Relaxed structures from a DFT study of GeH4 adsorbed on bare rutile SnO2(110)

They can include metastable forms and reference structures, such as a clean host or a free molecule. Learned potentials proposed many of the starting structures, and made any amorphous part.

A slab (GeH4O96Sn48), relaxed in r2SCAN+rVV10 with the first 72 atoms held:
149
Lattice="11.7086 0 0 4.0184 10.9974 0 0 0 30" pbc="T T F"
O 7.163 0.916 5
O 9.784 2.749 5
O 12.405 4.582 5
O 3.318 6.415 5
O 5.939 8.248 5
O 8.56 10.081 5
Sn 5.852 0 6.164
Sn 8.473 1.833 6.164
Sn 11.095 3.666 6.164
Sn 13.716 5.498 6.164
Sn 4.628 7.331 6.164
Sn 7.25 9.164 6.164
O 9.682 0.104 6.285
O 4.644 1.728 6.286
O 12.303 1.937 6.285
O 7.265 3.561 6.286
O 3.216 3.77 6.285
O 9.886 5.394 6.286
O 5.837 5.603 6.285
O 12.507 7.226 6.286
O 8.458 7.436 6.285
O 3.42 9.059 6.286
O 11.079 9.269 6.285
O 6.041 10.892 6.286
Sn 11.706 0 6.57
Sn 2.619 1.833 6.57
Sn 5.24 3.666 6.57
Sn 7.861 5.498 6.57
Sn 10.482 7.331 6.57
Sn 13.104 9.164 6.57
O 7.163 0.916 7.616
O 9.784 2.749 7.616
O 12.405 4.582 7.616
O 3.318 6.415 7.616
O 5.939 8.248 7.616
O 8.56 10.08 7.616
O 11.706 0 8.556
O 2.619 1.833 8.556
O 5.24 3.666 8.556
O 7.861 5.499 8.556
O 10.482 7.332 8.556
O 13.103 9.165 8.556
Sn 7.163 0.916 9.634
Sn 9.784 2.749 9.634
Sn 12.405 4.582 9.634
Sn 3.317 6.415 9.634
Sn 5.939 8.248 9.634
Sn 8.56 10.081 9.634
O 9.226 0.756 9.745
O 5.099 1.077 9.744
O 11.848 2.589 9.745
O 7.72 2.91 9.744
O 2.76 4.421 9.745
O 10.341 4.743 9.744
O 5.381 6.254 9.745
O 12.962 6.576 9.744
O 8.002 8.087 9.745
O 3.875 8.409 9.744
O 10.623 9.92 9.745
O 6.496 10.242 9.744
Sn 1.308 0.916 9.898
Sn 3.929 2.749 9.898
Sn 6.551 4.582 9.898
Sn 9.172 6.415 9.898
Sn 11.793 8.248 9.898
Sn 14.414 10.081 9.898
O 11.706 0 11.166
O 2.619 1.833 11.166
O 5.24 3.666 11.166
O 7.861 5.498 11.166
O 10.482 7.331 11.166
O 13.104 9.164 11.166
O 7.168 0.923 11.719
O 9.784 2.751 11.726
O 12.396 4.579 11.719
O 3.316 6.418 11.716
O 5.937 8.25 11.718
O 8.557 10.082 11.716
Sn 5.853 0.002 12.977
Sn 8.477 1.837 13.001
Sn 11.089 3.664 13.006
Sn 13.714 5.498 12.977
Sn 4.627 7.332 12.984
Sn 7.249 9.166 12.985
O 9.643 0.159 13.143
O 4.683 1.673 13.139
O 12.264 1.992 13.146
O 7.302 3.507 13.149
O 3.177 3.827 13.135
O 5.795 5.66 13.135
O 12.546 7.172 13.141
O 8.417 7.495 13.136
O 3.458 9.003 13.141
O 11.039 9.327 13.133
O 6.08 10.837 13.141
Sn 11.706 0 13.248
Sn 2.619 1.834 13.248
Sn 5.239 3.667 13.25
O 9.922 5.341 13.151
Sn 7.858 5.501 13.249
Sn 10.482 7.334 13.248
Sn 13.102 9.165 13.249
O 7.155 0.908 14.321
O 12.419 4.585 14.319
O 3.319 6.414 14.326
O 5.939 8.247 14.329
O 8.561 10.079 14.326
O 9.783 2.742 14.354
O 2.629 1.829 15.266
O 5.228 3.676 15.269
O 7.837 5.524 15.266
O 10.473 7.359 15.265
O 13.101 9.161 15.268
O 4.023 10.984 15.266
Sn 7.155 0.913 16.301
Sn 12.408 4.589 16.301
Sn 3.321 6.418 16.309
Sn 5.938 8.249 16.31
Sn 8.557 10.079 16.309
Sn 9.78 2.754 16.363
O 10.386 4.71 16.506
O 9.172 0.799 16.577
O 5.131 1.02 16.6
O 11.825 2.652 16.561
O 7.736 2.848 16.565
O 2.723 4.483 16.605
O 5.345 6.314 16.619
O 13.005 6.526 16.594
O 7.96 8.143 16.616
O 3.914 8.358 16.603
O 10.578 9.974 16.611
O 6.532 10.187 16.604
Sn 1.307 0.922 16.699
Sn 3.927 2.752 16.721
Sn 6.551 4.578 16.714
Sn 9.175 6.414 16.7
Sn 11.793 8.249 16.719
Sn 14.408 10.086 16.711
O 11.688 0.033 17.879
O 2.605 1.841 17.886
O 5.24 3.666 17.889
O 7.897 5.457 17.879
O 10.49 7.311 17.883
O 13.105 9.164 17.887
H 9.765 2.788 18.497
H 11.648 4.293 19.071
Ge 10.768 3.186 19.64
H 11.545 1.934 19.968
H 9.869 3.717 20.736

A slab (GeH4O96Sn48), relaxed in r2SCAN+rVV10 with the first 72 atoms held:
149
Lattice="11.7086 0 0 4.0184 10.9974 0 0 0 30" pbc="T T F"
O 7.163 0.916 5
O 9.784 2.749 5
O 12.405 4.582 5
O 3.318 6.415 5
O 5.939 8.248 5
O 8.56 10.081 5
Sn 5.852 0 6.164
Sn 8.473 1.833 6.164
Sn 11.095 3.666 6.164
Sn 13.716 5.498 6.164
Sn 4.628 7.331 6.164
Sn 7.25 9.164 6.164
O 9.682 0.104 6.285
O 4.644 1.728 6.286
O 12.303 1.937 6.285
O 7.265 3.561 6.286
O 3.216 3.77 6.285
O 9.886 5.394 6.286
O 5.837 5.603 6.285
O 12.507 7.226 6.286
O 8.458 7.436 6.285
O 3.42 9.059 6.286
O 11.079 9.269 6.285
O 6.041 10.892 6.286
Sn 11.706 0 6.57
Sn 2.619 1.833 6.57
Sn 5.24 3.666 6.57
Sn 7.861 5.498 6.57
Sn 10.482 7.331 6.57
Sn 13.104 9.164 6.57
O 7.163 0.916 7.616
O 9.784 2.749 7.616
O 12.405 4.582 7.616
O 3.318 6.415 7.616
O 5.939 8.248 7.616
O 8.56 10.08 7.616
O 11.706 0 8.556
O 2.619 1.833 8.556
O 5.24 3.666 8.556
O 7.861 5.499 8.556
O 10.482 7.332 8.556
O 13.103 9.165 8.556
Sn 7.163 0.916 9.634
Sn 9.784 2.749 9.634
Sn 12.405 4.582 9.634
Sn 3.317 6.415 9.634
Sn 5.939 8.248 9.634
Sn 8.56 10.081 9.634
O 9.226 0.756 9.745
O 5.099 1.077 9.744
O 11.848 2.589 9.745
O 7.72 2.91 9.744
O 2.76 4.421 9.745
O 10.341 4.743 9.744
O 5.381 6.254 9.745
O 12.962 6.576 9.744
O 8.002 8.087 9.745
O 3.875 8.409 9.744
O 10.623 9.92 9.745
O 6.496 10.242 9.744
Sn 1.308 0.916 9.898
Sn 3.929 2.749 9.898
Sn 6.551 4.582 9.898
Sn 9.172 6.415 9.898
Sn 11.793 8.248 9.898
Sn 14.414 10.081 9.898
O 11.706 0 11.166
O 2.619 1.833 11.166
O 5.24 3.666 11.166
O 7.861 5.498 11.166
O 10.482 7.331 11.166
O 13.104 9.164 11.166
O 7.17 0.92 11.719
O 9.786 2.749 11.726
O 12.398 4.576 11.719
O 3.319 6.414 11.716
O 5.939 8.247 11.718
O 8.56 10.079 11.716
Sn 5.854 0 12.977
Sn 8.478 1.836 13.001
Sn 11.09 3.662 13.006
Sn 13.714 5.498 12.977
Sn 4.628 7.331 12.984
Sn 7.25 9.164 12.985
O 9.644 0.159 13.148
O 4.684 1.672 13.133
O 7.302 3.506 13.144
O 3.177 3.826 13.14
O 9.924 5.339 13.146
O 5.796 5.66 13.14
O 12.547 7.171 13.136
O 8.419 7.493 13.141
O 3.459 9.001 13.135
O 11.04 9.325 13.139
O 6.082 10.835 13.136
Sn 2.621 1.831 13.248
O 12.265 1.99 13.151
Sn 5.24 3.665 13.249
Sn 7.861 5.498 13.248
Sn 10.484 7.332 13.247
Sn 4.017 10.994 13.249
Sn 13.104 9.163 13.25
O 7.153 0.911 14.322
O 12.413 4.594 14.319
O 3.318 6.417 14.326
O 5.938 8.249 14.329
O 8.559 10.082 14.326
O 9.777 2.75 14.355
O 2.642 1.816 15.265
O 5.236 3.666 15.268
O 7.851 5.511 15.266
O 10.482 7.344 15.266
O 13.108 9.151 15.269
O 4.032 10.967 15.266
Sn 7.157 0.911 16.301
Sn 12.413 4.583 16.301
Sn 3.321 6.417 16.309
Sn 5.94 8.247 16.31
Sn 8.558 10.079 16.309
Sn 9.787 2.744 16.364
O 11.832 2.642 16.506
O 9.174 0.793 16.567
O 5.135 1.016 16.61
O 7.743 2.845 16.577
O 2.728 4.479 16.595
O 10.393 4.701 16.559
O 5.347 6.309 16.604
O 13.008 6.52 16.604
O 7.964 8.14 16.604
O 3.918 8.354 16.618
O 10.581 9.97 16.601
O 6.534 10.183 16.615
Sn 1.308 0.92 16.7
Sn 3.93 2.749 16.719
Sn 6.553 4.575 16.711
Sn 9.177 6.412 16.699
Sn 11.795 8.245 16.721
Sn 14.411 10.083 16.714
O 11.68 0.047 17.879
O 2.603 1.846 17.883
O 5.241 3.667 17.887
O 7.886 5.47 17.878
O 10.486 7.315 17.885
O 13.105 9.164 17.889
H 9.819 2.723 18.5
H 11.878 3.979 19.068
Ge 10.534 3.537 19.638
H 9.625 4.699 19.957
H 10.727 2.52 20.744

A slab (GeH4O96Sn48), relaxed in r2SCAN+rVV10 with the first 72 atoms held:
149
Lattice="11.7086 0 0 4.0184 10.9974 0 0 0 30" pbc="T T F"
O 7.163 0.916 5
O 9.784 2.749 5
O 12.405 4.582 5
O 3.318 6.415 5
O 5.939 8.248 5
O 8.56 10.081 5
Sn 5.852 0 6.164
Sn 8.473 1.833 6.164
Sn 11.095 3.666 6.164
Sn 13.716 5.498 6.164
Sn 4.628 7.331 6.164
Sn 7.25 9.164 6.164
O 9.682 0.104 6.285
O 4.644 1.728 6.286
O 12.303 1.937 6.285
O 7.265 3.561 6.286
O 3.216 3.77 6.285
O 9.886 5.394 6.286
O 5.837 5.603 6.285
O 12.507 7.226 6.286
O 8.458 7.436 6.285
O 3.42 9.059 6.286
O 11.079 9.269 6.285
O 6.041 10.892 6.286
Sn 11.706 0 6.57
Sn 2.619 1.833 6.57
Sn 5.24 3.666 6.57
Sn 7.861 5.498 6.57
Sn 10.482 7.331 6.57
Sn 13.104 9.164 6.57
O 7.163 0.916 7.616
O 9.784 2.749 7.616
O 12.405 4.582 7.616
O 3.318 6.415 7.616
O 5.939 8.248 7.616
O 8.56 10.08 7.616
O 11.706 0 8.556
O 2.619 1.833 8.556
O 5.24 3.666 8.556
O 7.861 5.499 8.556
O 10.482 7.332 8.556
O 13.103 9.165 8.556
Sn 7.163 0.916 9.634
Sn 9.784 2.749 9.634
Sn 12.405 4.582 9.634
Sn 3.317 6.415 9.634
Sn 5.939 8.248 9.634
Sn 8.56 10.081 9.634
O 9.226 0.756 9.745
O 5.099 1.077 9.744
O 11.848 2.589 9.745
O 7.72 2.91 9.744
O 2.76 4.421 9.745
O 10.341 4.743 9.744
O 5.381 6.254 9.745
O 12.962 6.576 9.744
O 8.002 8.087 9.745
O 3.875 8.409 9.744
O 10.623 9.92 9.745
O 6.496 10.242 9.744
Sn 1.308 0.916 9.898
Sn 3.929 2.749 9.898
Sn 6.551 4.582 9.898
Sn 9.172 6.415 9.898
Sn 11.793 8.248 9.898
Sn 14.414 10.081 9.898
O 11.706 0 11.166
O 2.619 1.833 11.166
O 5.24 3.666 11.166
O 7.861 5.498 11.166
O 10.482 7.331 11.166
O 13.104 9.164 11.166
O 7.166 0.918 11.718
O 9.789 2.752 11.723
O 12.4 4.578 11.722
O 3.315 6.413 11.718
O 5.939 8.248 11.718
O 8.56 10.08 11.718
Sn 5.853 0 12.982
Sn 8.476 1.835 12.99
Sn 11.094 3.665 13.008
Sn 13.713 5.496 12.987
Sn 4.627 7.33 12.982
Sn 7.249 9.164 12.985
O 9.643 0.158 13.143
O 4.685 1.672 13.135
O 7.302 3.506 13.142
O 3.178 3.825 13.142
O 9.923 5.34 13.149
O 5.795 5.659 13.137
O 12.546 7.172 13.141
O 8.418 7.493 13.139
O 3.458 9.001 13.135
O 11.04 9.327 13.136
O 6.081 10.835 13.136
Sn 2.621 1.832 13.247
O 12.265 1.991 13.151
Sn 5.24 3.665 13.25
Sn 7.859 5.499 13.247
Sn 10.482 7.333 13.247
Sn 4.016 10.995 13.248
Sn 13.104 9.164 13.25
O 7.158 0.913 14.326
O 9.773 2.743 14.338
O 12.415 4.591 14.334
O 3.321 6.418 14.327
O 5.938 8.249 14.329
O 8.559 10.082 14.329
O 2.643 1.812 15.264
O 5.241 3.664 15.27
O 7.84 5.515 15.264
O 10.474 7.357 15.264
O 13.104 9.162 15.27
O 4.028 10.967 15.264
Sn 7.16 0.912 16.308
Sn 9.784 2.746 16.334
Sn 12.408 4.58 16.329
Sn 3.322 6.416 16.308
Sn 5.939 8.248 16.311
Sn 8.559 10.08 16.31
O 11.819 2.631 16.492
O 10.374 4.699 16.508
O 9.18 0.802 16.59
O 5.135 1.018 16.613
O 7.751 2.848 16.593
O 2.731 4.481 16.592
O 5.347 6.311 16.61
O 13.009 6.524 16.595
O 7.964 8.142 16.609
O 3.917 8.354 16.614
O 10.582 9.972 16.61
O 6.536 10.185 16.614
Sn 1.307 0.918 16.693
Sn 3.929 2.751 16.718
Sn 6.553 4.578 16.717
Sn 9.174 6.412 16.691
Sn 11.796 8.244 16.718
Sn 14.412 10.082 16.718
O 11.69 0.038 17.879
O 2.591 1.859 17.879
O 5.24 3.666 17.889
O 7.891 5.472 17.879
O 10.496 7.296 17.88
O 13.103 9.163 17.889
H 10.062 2.909 18.641
H 12.123 4.333 18.678
Ge 10.963 3.788 19.55
H 10.143 4.951 20.055
H 11.569 2.873 20.593

A slab (GeH4O96Sn48), relaxed in r2SCAN+rVV10 with the first 72 atoms held:
149
Lattice="11.7086 0 0 4.0184 10.9974 0 0 0 30" pbc="T T F"
O 7.163 0.916 5
O 9.784 2.749 5
O 12.405 4.582 5
O 3.318 6.415 5
O 5.939 8.248 5
O 8.56 10.081 5
Sn 5.852 0 6.164
Sn 8.473 1.833 6.164
Sn 11.095 3.666 6.164
Sn 13.716 5.498 6.164
Sn 4.628 7.331 6.164
Sn 7.25 9.164 6.164
O 9.682 0.104 6.285
O 4.644 1.728 6.286
O 12.303 1.937 6.285
O 7.265 3.561 6.286
O 3.216 3.77 6.285
O 9.886 5.394 6.286
O 5.837 5.603 6.285
O 12.507 7.226 6.286
O 8.458 7.436 6.285
O 3.42 9.059 6.286
O 11.079 9.269 6.285
O 6.041 10.892 6.286
Sn 11.706 0 6.57
Sn 2.619 1.833 6.57
Sn 5.24 3.666 6.57
Sn 7.861 5.498 6.57
Sn 10.482 7.331 6.57
Sn 13.104 9.164 6.57
O 7.163 0.916 7.616
O 9.784 2.749 7.616
O 12.405 4.582 7.616
O 3.318 6.415 7.616
O 5.939 8.248 7.616
O 8.56 10.08 7.616
O 11.706 0 8.556
O 2.619 1.833 8.556
O 5.24 3.666 8.556
O 7.861 5.499 8.556
O 10.482 7.332 8.556
O 13.103 9.165 8.556
Sn 7.163 0.916 9.634
Sn 9.784 2.749 9.634
Sn 12.405 4.582 9.634
Sn 3.317 6.415 9.634
Sn 5.939 8.248 9.634
Sn 8.56 10.081 9.634
O 9.226 0.756 9.745
O 5.099 1.077 9.744
O 11.848 2.589 9.745
O 7.72 2.91 9.744
O 2.76 4.421 9.745
O 10.341 4.743 9.744
O 5.381 6.254 9.745
O 12.962 6.576 9.744
O 8.002 8.087 9.745
O 3.875 8.409 9.744
O 10.623 9.92 9.745
O 6.496 10.242 9.744
Sn 1.308 0.916 9.898
Sn 3.929 2.749 9.898
Sn 6.551 4.582 9.898
Sn 9.172 6.415 9.898
Sn 11.793 8.248 9.898
Sn 14.414 10.081 9.898
O 11.706 0 11.166
O 2.619 1.833 11.166
O 5.24 3.666 11.166
O 7.861 5.498 11.166
O 10.482 7.331 11.166
O 13.104 9.164 11.166
O 7.163 0.915 11.732
O 9.773 2.766 11.73
O 12.393 4.599 11.731
O 3.318 6.413 11.731
O 5.953 8.229 11.73
O 8.573 10.061 11.731
Sn 5.853 0 13
Sn 8.472 1.832 12.997
Sn 11.096 3.665 12.994
Sn 2.008 5.498 13
Sn 4.628 7.33 12.998
Sn 7.249 9.164 12.995
O 9.648 0.166 13.159
O 4.677 1.665 13.153
O 12.263 1.994 13.167
O 7.299 3.508 13.185
Sn 5.228 3.655 13.231
O 3.169 3.822 13.16
O 9.917 5.346 13.217
Sn 7.853 5.493 13.232
O 5.798 5.652 13.189
O 12.547 7.177 13.179
Sn 10.493 7.335 13.226
O 8.427 7.482 13.222
O 3.467 9.007 13.152
Sn 13.118 9.172 13.231
O 11.046 9.321 13.189
O 6.081 10.835 13.162
Sn 0.002 0.001 13.259
Sn 2.616 1.828 13.259
O 9.776 2.764 14.349
O 5.945 8.242 14.349
O 7.161 0.922 14.358
O 12.392 4.593 14.353
O 3.316 6.417 14.356
O 8.563 10.071 14.351
O 2.617 1.82 15.297
O 5.2 3.624 15.261
O 7.83 5.474 15.319
O 10.531 7.339 15.306
O 13.156 9.187 15.26
O 4.025 10.995 15.297
Sn 7.161 0.918 16.349
Sn 9.794 2.731 16.329
Sn 12.414 4.573 16.337
Sn 3.319 6.412 16.347
Sn 5.931 8.251 16.333
Sn 8.555 10.089 16.335
Sn 9.184 6.417 16.55
O 9.182 0.805 16.639
O 11.804 2.654 16.64
O 2.726 4.478 16.645
Sn 6.464 4.523 16.628
O 5.375 6.293 16.633
Sn 11.879 8.298 16.62
O 10.588 9.94 16.642
Sn 1.309 0.911 16.748
O 5.143 1.018 16.658
O 7.767 2.891 16.679
O 10.351 4.723 16.7
O 12.973 6.529 16.654
O 7.992 8.095 16.653
O 3.912 8.344 16.659
O 6.545 10.167 16.658
Sn 3.901 2.726 16.761
Sn 14.441 10.095 16.76
O 0.003 0.012 17.938
O 2.605 1.822 17.939
O 5.245 3.663 17.908
O 7.832 5.561 17.937
O 10.47 7.348 17.928
O 13.089 9.167 17.908
H 8.164 5.057 18.689
H 9.123 9.241 19.306
Ge 10.047 8.048 19.547
H 11.364 8.444 20.177
H 9.31 6.934 20.276
